Relaxed structures: P-421m BaSe3(100) on P-3m1 Ag2BaS2(0001)

1 cell of BaSe3(100) on 2 of Ag2BaS2(0001), with [001] along [11-20]; the film is strained by +3.2% and +2.9% in the plane and −2.8% along its normal. The learned potential PET-MAD placed the film on the substrate, for up to three pairs of terminations. DFT then relaxed up to 6 Å on each side of the interface, with the rest of the substrate held and the rest of the film rigid, and the same atoms of each slab alone.

The interface (16 Ag, 15 Ba, 16 S and 21 Se atoms), relaxed in r2SCAN+rVV10:
68
Lattice="4.3526 0 0 0 7.5389 0 0 0 67.2" pbc="T T F"
Ag 2.178 1.256 7.286
Ag 0.002 5.025 7.286
S 0.001 2.513 7.759
S 2.178 6.282 7.759
Ba 0.002 0 9.688
Ba 2.179 3.77 9.688
S 2.179 1.255 11.531
S 0.003 5.025 11.531
Ag 0 2.513 12.415
Ag 2.176 6.282 12.415
Ag 2.176 1.256 14.195
Ag 0 5.026 14.195
S 0 2.513 15.063
S 2.176 6.282 15.063
Ba 0 0 16.906
Ba 2.176 3.77 16.906
S 2.176 1.256 18.75
S 0 5.026 18.75
Ag 0 2.513 19.618
Ag 2.176 6.282 19.618
Ag 2.176 1.256 21.398
Ag 0 5.026 21.398
S 0 2.513 22.266
S 2.176 6.282 22.266
Ba 0 0 24.109
Ba 2.176 3.77 24.109
S 2.176 1.256 25.952
S 0 5.026 25.952
Ag 0 2.513 26.82
Ag 2.176 6.282 26.82
Ag 2.176 1.256 28.601
Ag 0 5.026 28.601
S 4.346 2.51 29.456
S 2.194 6.287 29.491
Ba 0.031 0.036 31.346
Ba 2.158 3.736 31.316
S 4.312 5.065 33.053
S 2.255 1.176 33.427
Ag 2.134 6.167 33.803
Ag 4.236 2.628 33.956
Se 1.639 3.43 35.822
Se 0.24 4.929 37.077
Ba 3.824 1.231 37.216
Se 1.581 6.428 38.365
Se 1.764 2.653 39.299
Ba 3.886 5 40.62
Se 3.077 1.209 40.678
Se 1.758 7.295 42.009
Se 1.582 3.526 42.842
Ba 3.843 1.218 44.199
Se 0.277 4.988 44.206
Se 1.59 6.457 45.556
Se 1.753 2.686 46.394
Se 3.061 1.218 47.746
Ba 3.856 4.995 47.755
Se 1.758 7.295 49.111
Se 1.582 3.526 49.944
Ba 3.843 1.218 51.301
Se 0.277 4.988 51.309
Se 1.59 6.457 52.659
Se 1.753 2.686 53.496
Se 3.068 1.203 54.786
Ba 3.897 4.943 54.9
Se 1.774 7.27 56.159
Se 1.639 3.67 57.261
Ba 3.899 1.121 58.169
Se 0.372 5.247 58.607
Se 1.684 6.756 59.843

The strained slab of P-421m BaSe3(100) alone (7 Ba and 21 Se atoms), relaxed in r2SCAN+rVV10:
28
Lattice="4.3526 0 0 0 7.5389 0 0 0 38.4" pbc="T T F"
Se 1.685 3.238 7.13
Se 0.347 4.731 8.367
Ba 3.898 1.306 8.781
Se 1.637 6.298 9.702
Se 1.785 2.69 10.803
Ba 3.905 5.038 12.045
Se 3.099 1.228 12.159
Se 1.763 7.303 13.457
Se 1.588 3.534 14.29
Ba 3.848 1.226 15.646
Se 0.283 4.996 15.654
Se 1.595 6.465 17.004
Se 1.759 2.694 17.842
Se 3.067 1.225 19.194
Ba 3.862 5.003 19.202
Se 1.763 7.303 20.559
Se 1.588 3.534 21.392
Ba 3.848 1.226 22.749
Se 0.283 4.996 22.756
Se 1.595 6.465 24.107
Se 1.759 2.694 24.944
Se 3.074 1.211 26.234
Ba 3.903 4.951 26.348
Se 1.78 7.278 27.607
Se 1.644 3.678 28.708
Ba 3.905 1.129 29.616
Se 0.378 5.255 30.055
Se 1.69 6.764 31.291
